Relaxed structures from a DFT study of N in place of O at the 180° domain wall on (100) in polar orthorhombic (Pca21) ZrO2

They can include metastable forms and reference structures, such as a clean host or a free molecule. Learned potentials proposed many of the starting structures, and made any amorphous part.

The defect with the wall at one place (NO127Zr64, charge -1), relaxed in r2SCAN+rVV10:
192
Lattice="5.0826 5.0604 0 -5.0826 5.0604 0 -0.0706 -0.079 42.0612" pbc="T T T"
Zr 0.089 4.952 0.163
Zr 0.089 10.013 0.163
O -2.789 5.814 0.613
O 2.294 5.813 0.612
O -1.249 3.426 1.271
O -1.249 8.487 1.271
O 1.291 3.616 1.374
O 1.291 8.677 1.374
O -0.459 0.777 1.965
O -0.459 5.838 1.965
Zr -2.433 4.919 2.46
Zr 2.65 4.919 2.46
Zr 0.064 2.574 2.79
Zr 0.064 7.634 2.79
O -3.1 6.668 3.264
O 1.983 6.668 3.263
O -1.183 3.959 3.873
O 3.9 3.959 3.873
O -3.729 3.937 4.013
O 1.353 3.937 4.014
O -0.597 1.586 4.557
O -0.598 6.646 4.557
Zr -2.463 2.571 5.087
Zr -2.463 7.631 5.087
Zr 0.078 4.921 5.421
Zr 0.078 9.981 5.421
O -3.146 5.911 5.923
O 1.937 5.91 5.923
O -1.188 3.543 6.481
O -1.188 8.603 6.481
O 1.353 3.553 6.651
O 1.353 8.613 6.65
O -0.611 0.852 7.183
O -0.611 5.912 7.183
Zr -2.464 4.922 7.726
Zr 2.619 4.923 7.726
Zr 0.075 2.568 8.055
Zr 0.075 7.628 8.055
O -3.155 6.638 8.563
O 1.928 6.638 8.563
O -1.189 3.946 9.107
O 3.893 3.946 9.107
O -3.731 3.94 9.283
O 1.352 3.939 9.284
O -0.617 1.577 9.812
O -0.617 6.637 9.812
Zr -2.467 2.571 10.365
Zr -2.467 7.631 10.364
Zr 0.075 4.926 10.692
Zr 0.075 9.985 10.692
O -3.158 5.916 11.197
O 1.925 5.916 11.196
O -1.189 3.548 11.738
O -1.19 8.609 11.738
O 1.352 3.556 11.917
O 1.351 8.615 11.916
O -0.618 0.859 12.443
O -0.617 5.918 12.442
Zr -2.467 4.925 13.003
Zr 2.616 4.924 13.002
Zr 0.076 2.568 13.33
Zr 0.075 7.628 13.331
O -3.154 6.643 13.827
O 1.927 6.64 13.829
O -1.188 3.947 14.372
O 3.894 3.947 14.371
O -3.731 3.943 14.544
O 1.352 3.941 14.55
O -0.613 1.578 15.075
O -0.613 6.637 15.078
Zr -2.465 2.575 15.638
Zr -2.467 7.635 15.643
Zr -5.006 4.928 15.966
Zr 0.081 4.924 15.973
O -3.15 5.911 16.453
O 1.937 5.913 16.459
O -1.189 3.548 17.012
O -1.187 8.611 17.005
O 1.352 3.556 17.183
O 1.352 8.608 17.164
O -0.604 0.857 17.715
O -0.598 5.919 17.715
Zr -2.462 4.924 18.265
Zr 2.619 4.929 18.276
Zr 0.077 2.562 18.631
Zr 0.086 7.634 18.6
O -3.114 6.666 19.071
O 1.941 6.651 19.097
O 3.901 3.949 19.642
O -1.187 3.967 19.657
O -3.725 3.975 19.757
O 1.354 3.958 19.803
O -0.533 1.609 20.388
O -0.575 6.662 20.374
Zr -2.474 2.605 20.924
Zr -2.465 7.643 20.89
Zr -4.963 4.875 21.248
Zr 0.101 4.936 21.236
O -3.08 5.917 21.703
O 2.012 5.855 21.703
O -1.155 3.567 22.297
O -1.225 8.621 22.298
O 1.342 3.518 22.418
N 1.357 8.584 22.403
O -0.483 0.795 23.08
O -0.465 5.871 23.065
Zr -2.478 4.89 23.482
Zr 2.62 4.927 23.501
Zr 0.11 2.569 23.83
Zr 0.13 7.676 23.792
O -2.861 6.776 24.25
O 2.322 6.766 24.271
O -1.276 3.833 24.995
O 3.798 3.832 24.995
O 1.261 4.149 24.99
O -3.814 4.15 25.029
O 0.289 6.777 25.743
O 0.222 1.722 25.755
Zr -2.668 2.581 26.122
Zr 2.4 2.581 26.104
Zr -0.092 4.94 26.433
Zr -0.099 9.978 26.45
O -2.083 5.865 26.907
O 2.99 5.851 26.927
O 1.179 3.513 27.559
O 1.18 8.569 27.579
O -1.366 3.564 27.692
O -1.364 8.617 27.691
O 0.538 0.81 28.274
O 0.527 5.865 28.281
Zr -2.649 4.916 28.734
Zr 2.43 4.913 28.736
Zr -0.102 2.569 29.062
Zr -0.099 7.627 29.068
O -1.981 6.645 29.6
O 3.105 6.644 29.601
O -3.914 3.943 30.173
O 1.165 3.937 30.168
O -1.375 3.94 30.328
O 3.707 3.939 30.329
O 0.573 1.582 30.883
O 0.576 6.642 30.885
Zr -2.643 2.563 31.37
Zr 2.438 2.561 31.37
Zr -0.098 4.915 31.702
Zr -0.097 9.975 31.702
O -1.958 5.906 32.25
O 3.124 5.907 32.251
O 1.168 3.545 32.791
O 1.168 8.605 32.793
O -1.375 3.539 32.96
O -1.375 8.599 32.961
O 0.585 0.845 33.512
O 0.583 5.904 33.513
Zr -2.639 4.919 34.008
Zr 2.443 4.919 34.008
Zr -0.099 2.565 34.339
Zr -0.099 7.626 34.338
O -1.957 6.636 34.885
O 3.126 6.636 34.885
O -3.916 3.936 35.422
O 1.167 3.935 35.421
O -1.375 3.946 35.587
O 3.708 3.946 35.587
O 0.58 1.579 36.15
O 0.58 6.639 36.15
Zr -2.642 2.566 36.643
Zr 2.441 2.567 36.643
Zr -0.099 4.916 36.977
Zr -0.099 9.976 36.977
O -1.966 5.901 37.513
O 3.116 5.901 37.513
O 1.167 3.551 38.057
O 1.167 8.611 38.057
O -1.38 3.527 38.195
O -1.38 8.588 38.195
O 0.537 0.819 38.808
O 0.537 5.879 38.808
Zr -2.626 4.914 39.274
Zr 2.456 4.914 39.274
Zr -0.129 2.568 39.603
Zr -0.129 7.629 39.604
O -2.103 6.71 40.106
O 2.98 6.71 40.105
O -3.854 3.872 40.697
O 1.228 3.872 40.696
O -1.314 4.061 40.799
O 3.769 4.061 40.799
O 0.228 1.675 41.458
O 0.228 6.735 41.458
Zr -2.651 2.536 41.9
Zr 2.432 2.536 41.9

The defect with the wall at one place (NO127Zr64, charge -1), relaxed in r2SCAN+rVV10:
192
Lattice="5.0826 5.0604 0 -5.0826 5.0604 0 -0.0706 -0.079 42.0612" pbc="T T T"
Zr 0.087 4.951 0.163
Zr 0.087 10.011 0.163
O -2.788 5.813 0.613
O 2.294 5.813 0.613
O -1.25 3.427 1.271
O -1.25 8.487 1.271
O 1.291 3.616 1.374
O 1.291 8.676 1.374
O -0.458 0.777 1.965
O -0.458 5.838 1.965
Zr -2.433 4.92 2.461
Zr 2.65 4.92 2.46
Zr 0.064 2.574 2.79
Zr 0.063 7.635 2.79
O -3.1 6.669 3.264
O 1.983 6.669 3.264
O -1.183 3.96 3.873
O 3.9 3.96 3.873
O -3.73 3.938 4.014
O 1.353 3.938 4.014
O -0.598 1.588 4.558
O -0.598 6.648 4.558
Zr -2.463 2.573 5.088
Zr -2.463 7.634 5.088
Zr 0.078 4.923 5.422
Zr 0.079 9.983 5.421
O -3.146 5.913 5.924
O 1.937 5.913 5.924
O -1.188 3.545 6.482
O -1.188 8.606 6.482
O 1.353 3.555 6.652
O 1.353 8.615 6.652
O -0.611 0.855 7.184
O -0.611 5.915 7.184
Zr -2.464 4.926 7.727
Zr 2.619 4.926 7.727
Zr 0.075 2.571 8.056
Zr 0.075 7.632 8.056
O -3.154 6.642 8.564
O 1.928 6.642 8.564
O -1.189 3.95 9.108
O 3.894 3.95 9.108
O -3.73 3.943 9.285
O 1.352 3.943 9.286
O -0.617 1.581 9.813
O -0.617 6.641 9.813
Zr -2.466 2.576 10.366
Zr -2.466 7.636 10.366
Zr 0.076 4.931 10.693
Zr 0.076 9.99 10.693
O -3.158 5.922 11.199
O 1.925 5.921 11.198
O -1.188 3.554 11.739
O -1.188 8.614 11.739
O 1.353 3.562 11.92
O 1.353 8.62 11.918
O -0.617 0.865 12.444
O -0.617 5.925 12.443
Zr -2.466 4.931 13.004
Zr 2.617 4.93 13.004
Zr 0.078 2.574 13.331
Zr 0.076 7.633 13.332
O -3.155 6.647 13.83
O 1.926 6.645 13.831
O -1.186 3.954 14.373
O 3.896 3.954 14.372
O -3.729 3.948 14.547
O 1.354 3.946 14.553
O -0.615 1.584 15.075
O -0.615 6.643 15.078
Zr -2.463 2.582 15.64
Zr -2.465 7.642 15.645
Zr -5.004 4.936 15.967
Zr 0.082 4.932 15.974
O -3.153 5.922 16.458
O 1.934 5.924 16.464
O -1.186 3.556 17.011
O -1.184 8.619 17.004
O 1.356 3.566 17.19
O 1.355 8.619 17.17
O -0.611 0.868 17.71
O -0.604 5.931 17.711
Zr -2.46 4.932 18.269
Zr 2.622 4.939 18.279
Zr 0.077 2.568 18.63
Zr 0.085 7.643 18.601
O -3.124 6.666 19.081
O 1.93 6.653 19.105
O 3.904 3.958 19.639
O -1.184 3.973 19.653
O -3.723 3.98 19.772
O 1.358 3.959 19.818
O -0.555 1.604 20.368
O -0.596 6.659 20.358
Zr -2.473 2.611 20.929
Zr -2.463 7.651 20.894
Zr 0.102 4.951 21.237
Zr -4.966 4.892 21.256
O 1.977 5.888 21.726
O -3.128 5.962 21.743
O -1.136 3.562 22.283
O -1.213 8.619 22.287
N 1.372 8.616 22.432
O 1.359 3.553 22.457
O -0.601 0.857 23.033
O -0.558 5.913 23.017
Zr -2.46 4.887 23.492
Zr 2.627 4.923 23.519
Zr 0.127 7.669 23.803
Zr 0.105 2.567 23.85
O 1.992 6.649 24.386
O -3.119 6.657 24.37
O -1.187 3.904 24.936
O 3.895 3.928 24.934
O -3.724 3.963 25.091
O 1.353 3.969 25.063
O -0.478 1.621 25.739
O -0.481 6.685 25.75
Zr -2.46 2.547 26.138
Zr -2.452 7.6 26.121
Zr -4.973 4.891 26.46
Zr 0.108 4.904 26.452
O -2.812 5.757 26.899
O 2.266 5.755 26.9
O 1.268 3.319 27.631
O -1.278 3.651 27.634
O 1.266 8.381 27.643
O -1.278 8.711 27.634
O 0.251 0.689 28.384
O 0.248 5.745 28.387
Zr -2.675 4.889 28.757
Zr 2.406 4.885 28.755
Zr -0.093 2.547 29.073
Zr -0.096 7.604 29.078
O -2.09 6.678 29.547
O 2.993 6.676 29.544
O -3.905 3.961 30.204
O 1.178 3.959 30.202
O -1.365 3.911 30.324
O 3.717 3.91 30.325
O 0.532 1.604 30.907
O 0.533 6.664 30.908
Zr -2.651 2.558 31.37
Zr 2.43 2.558 31.373
Zr -0.101 4.905 31.703
Zr -0.101 9.966 31.703
O -1.981 5.887 32.229
O 3.101 5.888 32.229
O 1.166 3.534 32.803
O 1.167 8.594 32.803
O -1.376 3.534 32.958
O -1.377 8.595 32.959
O 0.571 0.832 33.516
O 0.57 5.892 33.517
Zr -2.644 4.912 34.006
Zr 2.438 4.912 34.007
Zr -0.101 2.561 34.339
Zr -0.101 7.621 34.338
O -1.966 6.634 34.877
O 3.117 6.634 34.877
O -3.917 3.933 35.425
O 1.166 3.933 35.425
O -1.376 3.941 35.585
O 3.706 3.941 35.586
O 0.574 1.577 36.151
O 0.575 6.637 36.151
Zr -2.644 2.563 36.641
Zr 2.439 2.563 36.641
Zr -0.101 4.911 36.977
Zr -0.101 9.971 36.976
O -1.97 5.896 37.51
O 3.113 5.897 37.51
O 1.166 3.546 38.058
O 1.166 8.607 38.058
O -1.381 3.524 38.194
O -1.381 8.584 38.194
O 0.534 0.815 38.808
O 0.534 5.875 38.808
Zr -2.628 4.911 39.273
Zr 2.455 4.911 39.272
Zr -0.13 2.566 39.603
Zr -0.13 7.626 39.603
O -2.105 6.707 40.104
O 2.978 6.707 40.104
O -3.855 3.87 40.697
O 1.227 3.87 40.697
O -1.315 4.058 40.798
O 3.768 4.058 40.798
O 0.226 1.673 41.458
O 0.226 6.734 41.458
Zr -2.651 2.535 41.9
Zr 2.431 2.535 41.9

The defect with the wall at one place (NO127Zr64, charge -1), relaxed in r2SCAN+rVV10:
192
Lattice="5.0826 5.0604 0 -5.0826 5.0604 0 -0.0706 -0.079 42.0612" pbc="T T T"
Zr 0.086 4.952 0.164
Zr 0.086 10.013 0.164
O -2.791 5.814 0.613
O 2.292 5.814 0.613
O -1.251 3.427 1.271
O -1.251 8.487 1.271
O 1.29 3.616 1.374
O 1.29 8.677 1.374
O -0.46 0.778 1.966
O -0.46 5.838 1.966
Zr -2.434 4.919 2.461
Zr 2.649 4.92 2.461
Zr 0.063 2.574 2.791
Zr 0.062 7.635 2.79
O -3.101 6.668 3.265
O 1.982 6.668 3.265
O -1.184 3.959 3.874
O 3.899 3.959 3.874
O -3.73 3.937 4.015
O 1.352 3.937 4.015
O -0.598 1.587 4.559
O -0.598 6.647 4.558
Zr -2.464 2.572 5.088
Zr -2.464 7.632 5.088
Zr 0.078 4.921 5.422
Zr 0.078 9.982 5.422
O -3.146 5.912 5.925
O 1.937 5.912 5.925
O -1.188 3.543 6.482
O -1.188 8.604 6.482
O 1.353 3.554 6.653
O 1.353 8.614 6.652
O -0.61 0.853 7.185
O -0.61 5.913 7.185
Zr -2.463 4.923 7.728
Zr 2.619 4.924 7.728
Zr 0.076 2.569 8.057
Zr 0.076 7.629 8.057
O -3.154 6.639 8.565
O 1.929 6.639 8.565
O -1.188 3.948 9.109
O 3.895 3.948 9.109
O -3.729 3.941 9.286
O 1.353 3.94 9.287
O -0.616 1.578 9.814
O -0.616 6.638 9.814
Zr -2.465 2.572 10.367
Zr -2.465 7.632 10.367
Zr 0.077 4.927 10.694
Zr 0.077 9.987 10.694
O -3.156 5.918 11.2
O 1.927 5.918 11.2
O -1.186 3.55 11.739
O -1.187 8.61 11.74
O 1.355 3.558 11.921
O 1.354 8.617 11.92
O -0.616 0.861 12.444
O -0.616 5.921 12.444
Zr -2.464 4.926 13.005
Zr 2.619 4.926 13.005
Zr 0.08 2.57 13.332
Zr 0.078 7.629 13.333
O -3.154 6.642 13.832
O 1.928 6.64 13.833
O -1.183 3.949 14.373
O 3.898 3.949 14.372
O -3.726 3.943 14.549
O 1.357 3.941 14.555
O -0.614 1.578 15.075
O -0.613 6.637 15.078
Zr -2.461 2.576 15.641
Zr -2.463 7.637 15.646
Zr -5.002 4.93 15.967
Zr 0.085 4.927 15.975
O -3.152 5.918 16.46
O 1.935 5.92 16.466
O -1.183 3.55 17.011
O -1.181 8.613 17.005
O 1.359 3.561 17.193
O 1.358 8.614 17.173
O -0.611 0.863 17.708
O -0.604 5.926 17.71
Zr -2.457 4.926 18.27
Zr 2.625 4.933 18.281
Zr 0.079 2.561 18.63
Zr 0.087 7.636 18.601
O 1.929 6.644 19.109
O -3.126 6.655 19.085
O 3.908 3.951 19.639
O -1.18 3.965 19.651
O 1.363 3.949 19.823
O -3.718 3.97 19.777
O -0.561 1.593 20.362
O -0.601 6.65 20.352
Zr -2.469 2.603 20.932
Zr -2.459 7.643 20.897
Zr 0.103 4.945 21.235
Zr -4.965 4.886 21.257
O 1.969 5.888 21.733
O -3.138 5.964 21.752
O -1.132 3.556 22.279
O -1.21 8.613 22.285
N 1.377 8.612 22.444
O 1.364 3.551 22.471
O -0.62 0.864 23.012
O -0.575 5.919 22.996
Zr -2.455 4.884 23.495
Zr 2.63 4.92 23.522
Zr 0.127 7.658 23.806
Zr 0.104 2.555 23.851
O -3.153 6.621 24.398
O 1.956 6.614 24.415
O -1.172 3.911 24.926
O 3.912 3.936 24.926
O -3.708 3.932 25.125
O 1.37 3.938 25.096
O -0.575 1.573 25.688
O -0.587 6.629 25.695
Zr -2.443 7.603 26.132
Zr -2.45 2.551 26.15
Zr -4.985 4.897 26.478
Zr 0.095 4.906 26.469
O -3.1 5.869 27.015
O 1.981 5.866 27.014
O -1.19 3.56 27.577
O -1.19 8.617 27.577
O 1.352 3.496 27.696
O 1.35 8.559 27.708
O -0.479 0.785 28.372
O -0.474 5.84 28.377
Zr -2.461 4.92 28.772
Zr 2.618 4.917 28.769
Zr 0.11 2.575 29.089
Zr 0.106 7.633 29.094
O -2.807 6.775 29.532
O 2.269 6.771 29.532
O -1.279 3.817 30.269
O 3.803 3.82 30.271
O -3.82 4.147 30.269
O 1.262 4.145 30.267
O 0.252 1.719 31.013
O 0.248 6.78 31.017
Zr -2.678 2.58 31.393
Zr 2.406 2.581 31.394
Zr -0.098 4.923 31.715
Zr -0.097 9.985 31.714
O -2.09 5.852 32.177
O 2.992 5.853 32.177
O 1.175 3.512 32.835
O 1.175 8.572 32.836
O -1.368 3.559 32.955
O -1.368 8.62 32.956
O 0.529 0.809 33.541
O 0.528 5.868 33.541
Zr -2.653 4.913 34.009
Zr 2.429 4.914 34.009
Zr -0.106 2.568 34.341
Zr -0.106 7.628 34.341
O -1.989 6.649 34.858
O 3.094 6.649 34.858
O -3.92 3.941 35.436
O 1.163 3.941 35.436
O -1.379 3.944 35.585
O 3.703 3.944 35.585
O 0.561 1.586 36.156
O 0.561 6.646 36.156
Zr -2.65 2.567 36.641
Zr 2.433 2.567 36.641
Zr -0.103 4.913 36.978
Zr -0.103 9.974 36.978
O -1.979 5.897 37.504
O 3.103 5.897 37.504
O 1.164 3.547 38.062
O 1.164 8.607 38.062
O -1.383 3.526 38.194
O -1.384 8.587 38.194
O 0.528 0.815 38.809
O 0.528 5.875 38.81
Zr -2.63 4.913 39.272
Zr 2.452 4.913 39.272
Zr -0.132 2.568 39.603
Zr -0.132 7.629 39.604
O -2.109 6.71 40.103
O 2.974 6.709 40.103
O -3.857 3.872 40.698
O 1.226 3.872 40.698
O -1.316 4.06 40.798
O 3.766 4.06 40.798
O 0.223 1.675 41.458
O 0.223 6.735 41.458
Zr -2.653 2.536 41.9
Zr 2.43 2.536 41.9
